Relaxed crystal structures

Tl2SnCl4F2 (C2/m), relaxed in r2SCAN+rVV10:
{"group": "C2/m", "cell": {"a": 8.995, "b": 9.867, "c": 6.672, "beta": 132.53}, "sites": [["Tl", "4g", 0, 0.2125, 0], ["Sn", "2c", 0, 0, 0.5], ["Cl", "4h", 0, 0.2475, 0.5], ["Cl", "4i", 0.2914, 0, 0.9874], ["F", "4i", 0.1709, 0, 0.412]]}

Hg2SnF6 (C2/m), relaxed in r2SCAN+rVV10:
{"group": "I2/m", "cell": {"a": 5.587, "b": 5.545, "c": 9.408, "beta": 97.65}, "sites": [["Hg", "4i", -0.0288, 0, 0.3637], ["Sn", "2a", 0, 0, 0], ["F", "4i", 0.3306, 0, 0.0943], ["F", "8j", 0.9302, 0.2377, 0.1487]]}

Cs2CdSnF6 (Fm-3m), relaxed in r2SCAN+rVV10:
{"group": "Fm-3m", "cell": {"a": 9.153}, "sites": [["Cs", "8c", 0.25, 0.25, 0.25], ["Cd", "4b", 0.5, 0.5, 0.5], ["Sn", "4a", 0, 0, 0], ["F", "24e", 0.257, 0, 0]]}

PbSnCl2F2 (Pmn21), relaxed in r2SCAN+rVV10:
{"group": "Pmn2_1", "cell": {"a": 4.019, "b": 7.107, "c": 8.563}, "sites": [["Sn", "2a", 0, 0.9399, 0.911], ["Pb", "2a", 0, 0.4684, 0.6107], ["Cl", "2a", 0, 0.2123, 0.171], ["Cl", "2a", 0, 0.7031, 0.3174], ["F", "2a", 0, 0.6357, -0.052], ["F", "2a", 0, 0.1284, 0.5368]]}

SnGeCl2F2 (P21), relaxed in r2SCAN+rVV10:
{"group": "P2_1", "cell": {"a": 5.885, "b": 9.666, "c": 4.535, "beta": 89.76}, "sites": [["Sn", "2a", 0.9781, 0.911, 0.2], ["Ge", "2a", 0.45, 0.5818, 0.3229], ["Cl", "2a", 0.1456, 0.148, 0.2634], ["Cl", "2a", 0.6466, 0.3735, 0.24], ["F", "2a", 0.6398, 0.018, 0.2995], ["F", "2a", 0.1609, 0.4907, 0.2165]]}

SnClF (P21/m), relaxed in r2SCAN+rVV10:
{"group": "P2_1/m", "cell": {"a": 5.96, "b": 4.326, "c": 6.186, "beta": 121.82}, "sites": [["Sn", "2e", 0.6919, 0.25, 0.829], ["Cl", "2e", 0.7445, 0.25, 0.2558], ["F", "2e", 0.1302, 0.25, 0.0513]]}

SnGeBrF3 (P21), relaxed in r2SCAN+rVV10:
{"group": "P2_1", "cell": {"a": 5.294, "b": 10.226, "c": 4.63, "beta": 86.11}, "sites": [["Sn", "2a", 1.0706, 0.911, 0.1466], ["Ge", "2a", 0.4025, 0.5752, 0.3529], ["Br", "2a", 0.152, 0.169, 0.2459], ["F", "2a", 0.619, 0.439, 0.2239], ["F", "2a", 0.6548, -0.022, 0.3046], ["F", "2a", 0.1168, 0.475, 0.227]]}

RbSnCl2F (Cmcm), relaxed in r2SCAN+rVV10:
{"group": "Cmcm", "cell": {"a": 4.408, "b": 14.642, "c": 9.248}, "sites": [["Rb", "4c", 0, 0.7429, 0.25], ["Sn", "4c", 0, 0.0142, 0.25], ["Cl", "8f", 0, 0.1371, 0.0519], ["F", "4c", 0, 0.5484, 0.25]]}

SnClF (P212121), relaxed in r2SCAN+rVV10:
{"group": "P2_12_12_1", "cell": {"a": 4.137, "b": 7.18, "c": 8.519}, "sites": [["Sn", "4a", 0.0853, 0.0666, 0.1129], ["Cl", "4a", 0.4867, 0.2124, 0.3191], ["F", "4a", 0.4836, 0.1404, 0.9536]]}
